Relaxed structures from a DFT study of interstitial Al in Si (Fd-3m)

They can include metastable forms and reference structures, such as a clean host or a free molecule. Learned potentials proposed many of the starting structures, and made any amorphous part.

A periodic cell (AlSi216, charge +1), relaxed in HSE06:
217
Lattice="16.3327 0 0 0 0 16.3327 0 -16.3327 0" pbc="T T T"
Si 6.126 -15.65 0.682
Si 11.566 -15.648 0.684
Si 3.416 -12.916 0.685
Si 8.846 -12.929 0.681
Si 14.295 -12.922 0.684
Si 0.682 -10.206 0.682
Si 6.125 -10.208 0.682
Si 11.567 -10.209 0.682
Si 3.404 -7.487 0.681
Si 8.834 -7.499 0.685
Si 14.288 -7.494 0.684
Si 0.685 -4.767 0.684
Si 6.124 -4.765 0.682
Si 3.411 -2.038 0.684
Si 8.839 -2.045 0.684
Si 14.291 -2.041 0.721
Si 0.757 -15.576 0.757
Si 11.493 -4.84 0.756
Si 4.768 -14.289 2.043
Si 10.205 -14.287 2.045
Si 2.044 -11.565 2.043
Si 7.486 -11.568 2.042
Si 12.929 -11.567 2.045
Si 10.206 -8.85 2.043
Si 4.764 -8.847 2.042
Si 15.654 -8.849 2.045
Si 2.045 -6.128 2.045
Si 7.482 -6.127 2.043
Si 4.766 -3.404 2.045
Si 7.484 -0.679 2.045
Si 15.648 -14.266 2.067
Si 12.935 -6.15 2.067
Si 10.183 -3.398 2.067
Si 15.663 -3.413 2.058
Si 2.067 -0.685 2.067
Si 12.92 -0.669 2.058
Si 8.846 -15.652 3.403
Si 3.416 -15.647 3.416
Si 14.295 -15.648 3.41
Si 0.686 -12.916 3.416
Si 6.126 -12.928 3.404
Si 11.569 -12.929 3.404
Si 3.404 -10.206 3.404
Si 8.846 -10.209 3.404
Si 14.291 -10.208 3.405
Si 0.681 -7.487 3.404
Si 6.123 -7.487 3.404
Si 11.564 -7.499 3.416
Si 3.404 -4.764 3.404
Si 8.834 -4.769 3.416
Si 14.288 -4.767 3.41
Si 0.685 -2.038 3.41
Si 6.125 -2.041 3.405
Si 11.565 -2.045 3.41
Si 2.044 -14.289 4.767
Si 7.486 -14.29 4.764
Si 12.929 -14.287 4.766
Si 4.764 -11.568 4.764
Si 10.207 -11.568 4.764
Si 15.652 -11.563 4.769
Si 12.93 -8.853 4.769
Si 2.043 -8.847 4.764
Si 7.485 -8.847 4.764
Si 4.764 -6.126 4.764
Si 10.206 -6.127 4.767
Si 15.654 -6.128 4.766
Si 2.045 -3.404 4.766
Si 7.48 -3.403 4.769
Si 12.929 -3.404 4.767
Si 4.77 -0.68 4.769
Si 10.205 -0.679 4.766
Si 15.654 -0.679 4.767
Si 0.683 -15.65 6.126
Si 11.568 -15.65 6.123
Si 6.125 -15.65 6.125
Si 3.404 -12.928 6.126
Si 8.846 -12.928 6.123
Si 14.291 -12.927 6.125
Si 0.683 -10.208 6.125
Si 6.125 -10.208 6.125
Si 11.567 -10.208 6.125
Si 3.404 -7.487 6.123
Si 8.846 -7.487 6.126
Si 14.291 -7.488 6.125
Si 0.682 -4.765 6.123
Si 6.125 -4.766 6.125
Si 11.567 -4.765 6.126
Si 3.406 -2.041 6.125
Si 8.844 -2.041 6.124
Si 14.291 -2.041 6.124
Si 4.764 -14.29 7.485
Si 10.206 -14.289 7.482
Si 15.654 -14.287 7.484
Si 2.043 -11.568 7.485
Si 7.486 -11.568 7.485
Si 12.93 -11.563 7.48
Si 15.652 -8.853 7.48
Si 4.764 -8.847 7.485
Si 10.207 -8.847 7.485
Si 2.044 -6.127 7.482
Si 7.486 -6.126 7.485
Si 12.929 -6.128 7.483
Si 4.77 -3.403 7.48
Si 10.205 -3.404 7.483
Si 15.653 -3.404 7.482
Si 2.045 -0.679 7.484
Si 7.48 -0.68 7.48
Si 12.929 -0.679 7.482
Si 3.404 -15.651 8.845
Si 8.834 -15.647 8.833
Si 14.288 -15.648 8.839
Si 0.681 -12.929 8.845
Si 6.123 -12.928 8.845
Si 11.564 -12.916 8.833
Si 3.404 -10.209 8.845
Si 8.846 -10.206 8.845
Si 14.291 -10.208 8.844
Si 0.686 -7.499 8.833
Si 6.126 -7.487 8.845
Si 11.569 -7.487 8.846
Si 3.416 -4.769 8.833
Si 8.846 -4.764 8.846
Si 14.295 -4.767 8.839
Si 0.685 -2.045 8.839
Si 6.125 -2.041 8.844
Si 11.565 -2.038 8.839
Si 2.045 -14.287 10.204
Si 7.482 -14.289 10.206
Si 12.935 -14.266 10.182
Si 4.764 -11.568 10.207
Si 10.206 -11.565 10.206
Si 15.654 -11.567 10.204
Si 2.044 -8.85 10.206
Si 7.486 -8.847 10.207
Si 12.929 -8.849 10.204
Si 4.768 -6.127 10.206
Si 10.205 -6.128 10.204
Si 15.648 -6.15 10.182
Si 2.067 -3.398 10.182
Si 7.484 -3.404 10.204
Si 12.919 -3.413 10.191
Si 4.766 -0.679 10.204
Si 10.183 -0.685 10.182
Si 15.663 -0.669 10.191
Si 11.493 -15.576 11.493
Si 0.757 -4.84 11.493
Si 14.291 -2.041 11.528
Si 6.124 -15.65 11.567
Si 0.685 -15.648 11.565
Si 3.404 -12.929 11.568
Si 8.834 -12.916 11.564
Si 14.288 -12.922 11.565
Si 0.683 -10.209 11.567
Si 6.125 -10.208 11.567
Si 11.567 -10.206 11.567
Si 3.416 -7.499 11.564
Si 8.846 -7.487 11.568
Si 14.295 -7.494 11.565
Si 6.126 -4.765 11.567
Si 11.566 -4.767 11.565
Si 3.411 -2.045 11.565
Si 8.839 -2.038 11.565
Si 4.766 -14.287 12.928
Si 10.183 -14.266 12.935
Si 15.663 -14.274 12.919
Si 2.045 -11.567 12.928
Si 7.48 -11.563 12.93
Si 12.929 -11.565 12.929
Si 4.77 -8.853 12.93
Si 15.654 -8.851 12.929
Si 10.205 -8.849 12.928
Si 2.067 -6.15 12.935
Si 7.484 -6.128 12.928
Si 12.919 -6.141 12.919
Si 15.728 -3.478 12.854
Si 4.768 -3.404 12.929
Si 10.192 -3.413 12.919
Si 2.058 -0.669 12.919
Si 7.482 -0.679 12.929
Si 12.855 -0.605 12.854
Si 3.411 -15.648 14.294
Si 8.839 -15.648 14.287
Si 14.291 -15.611 14.291
Si 0.685 -12.922 14.294
Si 6.125 -12.927 14.291
Si 11.565 -12.922 14.288
Si 3.406 -10.208 14.291
Si 8.844 -10.208 14.291
Si 14.291 -10.208 14.291
Si 0.685 -7.494 14.287
Si 6.125 -7.488 14.291
Si 11.565 -7.494 14.294
Si 3.411 -4.767 14.288
Si 8.839 -4.767 14.294
Si 14.291 -4.804 14.291
Si 0.722 -2.041 14.291
Si 6.125 -2.041 14.291
Si 11.529 -2.041 14.291
Al 14.292 -2.041 14.291
Si 2.067 -14.266 15.647
Si 10.183 -6.15 15.647
Si 7.484 -14.287 15.653
Si 12.919 -14.274 15.663
Si 4.77 -11.563 15.652
Si 10.205 -11.567 15.653
Si 15.653 -11.565 15.653
Si 7.48 -8.853 15.652
Si 12.929 -8.851 15.653
Si 2.045 -8.849 15.653
Si 4.766 -6.128 15.653
Si 15.663 -6.141 15.663
Si 12.855 -3.478 15.727
Si 2.059 -3.413 15.663
Si 7.482 -3.404 15.653
Si 4.768 -0.679 15.653
Si 10.192 -0.669 15.663
Si 15.728 -0.605 15.727

A periodic cell (AlSi216, charge +2, net moment 1 μB), relaxed in HSE06:
217
Lattice="16.3327 0 0 0 0 16.3327 0 -16.3327 0" pbc="T T T"
Si 6.126 -15.65 0.683
Si 11.56 -15.643 0.69
Si 3.415 -12.918 0.687
Si 8.844 -12.927 0.681
Si 14.295 -12.92 0.683
Si 0.683 -10.207 0.683
Si 6.125 -10.208 0.683
Si 11.567 -10.209 0.683
Si 3.406 -7.489 0.681
Si 8.835 -7.498 0.687
Si 14.288 -7.496 0.683
Si 0.69 -4.773 0.69
Si 6.124 -4.766 0.683
Si 3.413 -2.038 0.683
Si 8.837 -2.045 0.683
Si 14.291 -2.041 0.726
Si 0.757 -15.576 0.756
Si 11.493 -4.839 0.756
Si 4.768 -14.289 2.044
Si 10.2 -14.283 2.05
Si 2.044 -11.565 2.044
Si 7.485 -11.568 2.043
Si 12.927 -11.566 2.045
Si 10.206 -8.851 2.044
Si 4.765 -8.848 2.043
Si 15.656 -8.849 2.045
Si 2.05 -6.133 2.05
Si 7.482 -6.127 2.044
Si 4.766 -3.406 2.045
Si 7.483 -0.677 2.045
Si 15.642 -14.267 2.066
Si 12.94 -6.149 2.066
Si 10.184 -3.393 2.066
Si 15.669 -3.42 2.057
Si 2.066 -0.69 2.065
Si 12.913 -0.663 2.057
Si 8.844 -15.651 3.405
Si 3.415 -15.645 3.415
Si 14.295 -15.65 3.413
Si 0.688 -12.918 3.415
Si 6.126 -12.928 3.405
Si 11.568 -12.927 3.405
Si 3.405 -10.207 3.405
Si 8.845 -10.209 3.405
Si 14.291 -10.208 3.404
Si 0.682 -7.489 3.405
Si 6.124 -7.488 3.405
Si 11.562 -7.498 3.415
Si 3.406 -4.765 3.405
Si 8.835 -4.771 3.415
Si 14.288 -4.766 3.413
Si 0.683 -2.038 3.413
Si 6.125 -2.042 3.404
Si 11.567 -2.045 3.413
Si 2.044 -14.289 4.768
Si 7.485 -14.289 4.765
Si 12.927 -14.287 4.766
Si 4.765 -11.568 4.764
Si 10.206 -11.568 4.765
Si 15.652 -11.564 4.768
Si 12.931 -8.852 4.768
Si 2.044 -8.848 4.765
Si 7.485 -8.848 4.764
Si 4.765 -6.126 4.765
Si 10.206 -6.127 4.768
Si 15.656 -6.128 4.766
Si 2.045 -3.406 4.766
Si 7.481 -3.402 4.768
Si 12.929 -3.404 4.769
Si 4.769 -0.681 4.768
Si 10.204 -0.677 4.766
Si 15.653 -0.679 4.769
Si 0.683 -15.65 6.125
Si 6.125 -15.65 6.125
Si 11.567 -15.65 6.124
Si 3.405 -12.928 6.126
Si 8.845 -12.928 6.123
Si 14.291 -12.928 6.125
Si 0.683 -10.208 6.125
Si 6.125 -10.208 6.125
Si 11.567 -10.208 6.125
Si 3.405 -7.488 6.123
Si 8.845 -7.488 6.126
Si 14.291 -7.487 6.125
Si 0.683 -4.766 6.124
Si 6.125 -4.766 6.125
Si 11.567 -4.766 6.126
Si 3.405 -2.041 6.125
Si 8.845 -2.042 6.125
Si 14.291 -2.042 6.125
Si 4.765 -14.289 7.484
Si 10.206 -14.289 7.482
Si 15.656 -14.287 7.483
Si 2.044 -11.568 7.484
Si 7.485 -11.568 7.485
Si 12.931 -11.564 7.481
Si 15.652 -8.852 7.481
Si 4.765 -8.848 7.485
Si 10.206 -8.848 7.484
Si 2.044 -6.127 7.482
Si 7.485 -6.126 7.484
Si 12.927 -6.128 7.483
Si 4.769 -3.402 7.481
Si 10.204 -3.406 7.483
Si 15.653 -3.404 7.48
Si 2.045 -0.677 7.483
Si 7.481 -0.681 7.481
Si 12.929 -0.679 7.48
Si 3.406 -15.651 8.844
Si 8.835 -15.645 8.835
Si 14.288 -15.65 8.836
Si 0.682 -12.927 8.844
Si 6.124 -12.928 8.844
Si 11.562 -12.918 8.835
Si 3.405 -10.209 8.844
Si 8.845 -10.207 8.845
Si 14.291 -10.208 8.845
Si 0.688 -7.498 8.835
Si 6.126 -7.488 8.845
Si 11.568 -7.489 8.844
Si 3.415 -4.771 8.835
Si 8.844 -4.765 8.844
Si 14.295 -4.766 8.836
Si 0.683 -2.045 8.836
Si 6.125 -2.041 8.845
Si 11.567 -2.038 8.836
Si 2.05 -14.283 10.199
Si 7.482 -14.289 10.205
Si 12.94 -14.267 10.184
Si 4.765 -11.568 10.206
Si 10.206 -11.565 10.205
Si 15.656 -11.566 10.204
Si 2.044 -8.851 10.205
Si 7.485 -8.848 10.206
Si 12.927 -8.849 10.204
Si 4.768 -6.127 10.205
Si 10.2 -6.133 10.199
Si 15.642 -6.149 10.184
Si 2.066 -3.393 10.184
Si 7.483 -3.406 10.204
Si 12.913 -3.42 10.192
Si 4.767 -0.677 10.204
Si 10.184 -0.69 10.184
Si 15.67 -0.663 10.192
Si 11.493 -15.576 11.493
Si 0.757 -4.839 11.493
Si 14.291 -2.042 11.523
Si 0.69 -15.643 11.56
Si 6.124 -15.65 11.566
Si 3.406 -12.927 11.568
Si 8.835 -12.918 11.562
Si 14.288 -12.92 11.566
Si 0.683 -10.209 11.566
Si 6.125 -10.208 11.566
Si 11.567 -10.207 11.567
Si 3.415 -7.498 11.562
Si 8.844 -7.489 11.568
Si 14.295 -7.496 11.566
Si 6.126 -4.766 11.566
Si 11.56 -4.773 11.56
Si 3.413 -2.045 11.566
Si 8.837 -2.038 11.566
Si 4.767 -14.287 12.927
Si 10.184 -14.267 12.94
Si 15.67 -14.275 12.913
Si 2.045 -11.566 12.927
Si 7.481 -11.564 12.93
Si 12.929 -11.563 12.929
Si 4.769 -8.852 12.93
Si 15.653 -8.853 12.929
Si 10.204 -8.849 12.927
Si 2.066 -6.149 12.94
Si 7.483 -6.128 12.927
Si 12.913 -6.14 12.913
Si 15.725 -3.476 12.857
Si 4.77 -3.404 12.929
Si 10.192 -3.42 12.913
Si 2.058 -0.663 12.913
Si 7.48 -0.679 12.929
Si 12.857 -0.607 12.857
Si 3.413 -15.65 14.294
Si 8.837 -15.65 14.288
Si 14.291 -15.606 14.291
Si 0.683 -12.92 14.294
Si 6.125 -12.928 14.291
Si 11.567 -12.92 14.288
Si 3.405 -10.208 14.291
Si 8.845 -10.208 14.291
Si 14.291 -10.208 14.291
Si 0.683 -7.496 14.288
Si 6.125 -7.487 14.291
Si 11.567 -7.496 14.294
Si 3.413 -4.766 14.288
Si 8.837 -4.766 14.294
Si 14.291 -4.809 14.291
Si 0.727 -2.041 14.291
Si 6.125 -2.041 14.291
Si 11.523 -2.042 14.291
Al 14.291 -2.042 14.291
Si 2.066 -14.267 15.642
Si 10.184 -6.149 15.642
Si 7.484 -14.287 15.655
Si 12.913 -14.275 15.669
Si 4.769 -11.564 15.652
Si 10.205 -11.566 15.655
Si 15.653 -11.563 15.653
Si 7.481 -8.852 15.652
Si 12.929 -8.853 15.653
Si 2.045 -8.849 15.655
Si 4.766 -6.128 15.655
Si 15.669 -6.14 15.669
Si 12.857 -3.476 15.725
Si 2.058 -3.42 15.669
Si 7.48 -3.404 15.653
Si 4.77 -0.679 15.653
Si 10.192 -0.663 15.669
Si 15.725 -0.607 15.725

A periodic cell (AlSi216, charge +1), relaxed in HSE06:
217
Lattice="16.3327 0 0 0 0 16.3327 0 -16.3327 0" pbc="T T T"
Si 6.126 -15.651 0.682
Si 11.565 -15.649 0.684
Si 3.416 -12.917 0.685
Si 8.846 -12.929 0.681
Si 14.295 -12.922 0.684
Si 0.682 -10.207 0.682
Si 6.125 -10.208 0.682
Si 11.567 -10.21 0.682
Si 3.404 -7.487 0.681
Si 8.834 -7.499 0.685
Si 14.288 -7.494 0.684
Si 0.684 -4.767 0.684
Si 6.123 -4.766 0.682
Si 3.411 -2.038 0.684
Si 8.839 -2.045 0.684
Si 14.291 -2.042 0.721
Si 0.757 -15.576 0.756
Si 11.493 -4.84 0.756
Si 4.768 -14.289 2.043
Si 10.205 -14.288 2.045
Si 2.044 -11.565 2.043
Si 7.486 -11.569 2.042
Si 12.929 -11.567 2.045
Si 10.206 -8.851 2.043
Si 4.764 -8.847 2.042
Si 15.654 -8.849 2.045
Si 2.045 -6.128 2.045
Si 7.482 -6.127 2.043
Si 4.766 -3.404 2.045
Si 7.484 -0.679 2.045
Si 15.648 -14.266 2.067
Si 12.935 -6.15 2.067
Si 10.183 -3.398 2.067
Si 15.663 -3.414 2.058
Si 2.067 -0.685 2.067
Si 12.919 -0.67 2.058
Si 8.846 -15.652 3.403
Si 3.416 -15.647 3.416
Si 14.295 -15.648 3.41
Si 0.686 -12.917 3.416
Si 6.126 -12.929 3.404
Si 11.569 -12.929 3.403
Si 3.404 -10.207 3.404
Si 8.845 -10.21 3.404
Si 14.291 -10.208 3.405
Si 0.681 -7.487 3.403
Si 6.123 -7.487 3.404
Si 11.564 -7.499 3.416
Si 3.404 -4.764 3.403
Si 8.834 -4.769 3.416
Si 14.288 -4.768 3.41
Si 0.685 -2.038 3.41
Si 6.125 -2.042 3.405
Si 11.565 -2.045 3.41
Si 2.044 -14.289 4.767
Si 7.486 -14.29 4.764
Si 12.929 -14.288 4.765
Si 4.764 -11.569 4.764
Si 10.207 -11.569 4.764
Si 15.652 -11.563 4.769
Si 12.93 -8.853 4.769
Si 2.043 -8.847 4.764
Si 7.485 -8.848 4.764
Si 4.764 -6.126 4.764
Si 10.206 -6.127 4.767
Si 15.654 -6.128 4.765
Si 2.045 -3.404 4.765
Si 7.48 -3.403 4.769
Si 12.929 -3.404 4.767
Si 4.77 -0.681 4.769
Si 10.204 -0.679 4.765
Si 15.653 -0.68 4.767
Si 0.682 -15.651 6.126
Si 6.125 -15.65 6.124
Si 11.567 -15.651 6.123
Si 3.404 -12.929 6.126
Si 8.845 -12.929 6.123
Si 14.291 -12.928 6.124
Si 0.683 -10.208 6.124
Si 6.125 -10.208 6.124
Si 11.567 -10.208 6.124
Si 3.404 -7.487 6.123
Si 8.845 -7.487 6.126
Si 14.291 -7.489 6.124
Si 0.682 -4.766 6.123
Si 6.125 -4.766 6.124
Si 11.567 -4.766 6.126
Si 3.405 -2.042 6.124
Si 8.844 -2.042 6.124
Si 14.291 -2.042 6.124
Si 4.764 -14.29 7.485
Si 10.206 -14.289 7.482
Si 15.654 -14.288 7.483
Si 2.043 -11.569 7.485
Si 7.485 -11.569 7.485
Si 12.93 -11.563 7.48
Si 15.652 -8.853 7.48
Si 4.764 -8.848 7.485
Si 10.207 -8.847 7.485
Si 2.044 -6.127 7.482
Si 7.486 -6.126 7.485
Si 12.929 -6.129 7.483
Si 4.77 -3.403 7.48
Si 10.204 -3.404 7.483
Si 15.653 -3.404 7.482
Si 2.045 -0.679 7.483
Si 7.48 -0.681 7.48
Si 12.929 -0.68 7.482
Si 3.404 -15.652 8.845
Si 8.833 -15.647 8.833
Si 14.288 -15.648 8.839
Si 0.681 -12.929 8.845
Si 6.123 -12.929 8.845
Si 11.564 -12.917 8.833
Si 3.404 -10.21 8.845
Si 8.845 -10.207 8.845
Si 14.291 -10.208 8.844
Si 0.686 -7.499 8.833
Si 6.126 -7.487 8.845
Si 11.569 -7.487 8.845
Si 3.416 -4.769 8.833
Si 8.846 -4.764 8.845
Si 14.295 -4.768 8.838
Si 0.685 -2.045 8.839
Si 6.125 -2.042 8.844
Si 11.565 -2.038 8.838
Si 2.045 -14.288 10.204
Si 7.482 -14.289 10.206
Si 12.935 -14.266 10.182
Si 4.764 -11.569 10.207
Si 10.206 -11.565 10.206
Si 15.654 -11.567 10.204
Si 2.044 -8.851 10.206
Si 7.486 -8.847 10.207
Si 12.929 -8.849 10.204
Si 15.648 -6.15 10.182
Si 4.767 -6.127 10.206
Si 10.205 -6.128 10.204
Si 2.067 -3.398 10.182
Si 7.484 -3.404 10.204
Si 12.919 -3.414 10.191
Si 4.766 -0.679 10.204
Si 10.183 -0.685 10.182
Si 15.663 -0.67 10.191
Si 11.493 -15.576 11.493
Si 0.757 -4.84 11.492
Si 14.291 -2.042 11.528
Si 6.123 -15.651 11.567
Si 0.684 -15.649 11.565
Si 3.404 -12.929 11.568
Si 8.834 -12.917 11.564
Si 14.288 -12.922 11.565
Si 0.682 -10.21 11.567
Si 6.125 -10.208 11.567
Si 11.567 -10.207 11.567
Si 3.416 -7.499 11.564
Si 8.846 -7.487 11.568
Si 14.295 -7.494 11.565
Si 6.126 -4.766 11.567
Si 11.565 -4.767 11.565
Si 3.411 -2.045 11.565
Si 8.839 -2.038 11.565
Si 4.766 -14.288 12.928
Si 10.183 -14.266 12.934
Si 15.663 -14.275 12.919
Si 2.045 -11.567 12.928
Si 7.48 -11.563 12.93
Si 12.929 -11.565 12.929
Si 4.77 -8.853 12.93
Si 15.653 -8.851 12.929
Si 10.204 -8.849 12.928
Si 2.067 -6.15 12.934
Si 7.484 -6.129 12.928
Si 12.919 -6.141 12.919
Si 15.728 -3.478 12.854
Si 4.768 -3.404 12.929
Si 10.191 -3.414 12.919
Si 2.058 -0.67 12.919
Si 7.482 -0.68 12.929
Si 12.855 -0.605 12.855
Si 3.411 -15.648 14.294
Si 8.839 -15.648 14.287
Si 14.291 -15.612 14.291
Si 0.685 -12.922 14.294
Si 6.125 -12.928 14.291
Si 11.565 -12.922 14.287
Si 3.405 -10.208 14.291
Si 8.844 -10.208 14.291
Si 14.291 -10.208 14.291
Si 0.685 -7.494 14.287
Si 6.125 -7.489 14.291
Si 11.565 -7.494 14.294
Si 3.411 -4.768 14.287
Si 8.839 -4.768 14.294
Si 14.291 -4.804 14.291
Si 0.721 -2.042 14.291
Si 6.125 -2.042 14.291
Si 11.528 -2.042 14.291
Al 14.291 -2.042 14.291
Si 2.067 -14.266 15.647
Si 10.183 -6.15 15.647
Si 7.484 -14.288 15.653
Si 12.919 -14.275 15.663
Si 4.77 -11.563 15.652
Si 10.204 -11.567 15.653
Si 15.653 -11.565 15.653
Si 7.48 -8.853 15.652
Si 12.929 -8.851 15.653
Si 2.045 -8.849 15.653
Si 4.766 -6.128 15.653
Si 15.663 -6.141 15.663
Si 12.855 -3.478 15.727
Si 2.058 -3.414 15.663
Si 7.482 -3.404 15.653
Si 4.768 -0.68 15.653
Si 10.191 -0.67 15.663
Si 15.727 -0.605 15.727
